Computed properties of Y2Ga2Si2N (I4/mmm)

Y2Ga2Si2N was built from Y2Sc2Ge2N (I4/mmm; itself a constructed crystal) by replacing Sc by Ga, then replacing Ge by Si.

The geometry is from r2SCAN (VASP, 520 eV cutoff) under symmetry constraints. Values from PBEsol (VASP) and the machine-learned potential PET-MAD-S 1.6 follow a separate relaxation.

Computing times, on virtual CPUs of a shared Intel Xeon server
Method | k-points | One run
r2SCAN (VASP) | 9×9×9 | 3.5 min on 2 CPUs
PBEsol (VASP) | 9×9×9 | 2.7 min on 1 CPU
PET-MAD-S 1.6 | n/a | under 1 s on 1 CPU
One run is the wall time to compute the 7-atom cell from scratch, at fixed geometry with those k-points, plus any analysis of its bands, orbitals and charges, which differs between methods.

A machine-learned potential finds that this structure, once disturbed, distorts and gains at least 28 meV per atom. The density of states is a broadened average over interpolated bands, and can be 20% or more from the value at the Fermi level itself.

The crystal is tetragonal (I4/mmm). Its primitive cell in fractional coordinates:
a, b, c = 4.241, 4.241, 7.741 Å; α, β, γ = 105.9°, 74.1°, 90°
N 0 0 0
Ga 0.5 0 0
Ga 0 0.5 0
Si 0.3737 0.6263 0.2526
Si 0.6263 0.3737 0.7474
Y 0.1595 0.8405 0.6809
Y 0.8405 0.1595 0.3191

At 0 K, PET-MAD-S 1.6 finds it unstable, with imaginary vibration in a supercell of 28 atoms (down to 28i cm⁻¹).

Property | Method and value
Formation energy (eV/atom) | r2SCAN gives −0.494, PBEsol gives −0.514, PET-MAD-S 1.6 gives −0.556
Volume per atom (Å³) | r2SCAN gives 18.34, PBEsol gives 17.90, PET-MAD-S 1.6 gives 18.11
Bulk modulus (GPa) | PET-MAD-S 1.6 gives 83
Density of states at E_F (states/eV per atom) | r2SCAN gives 0.35, PBEsol gives 0.42

It has no band gap in r2SCAN.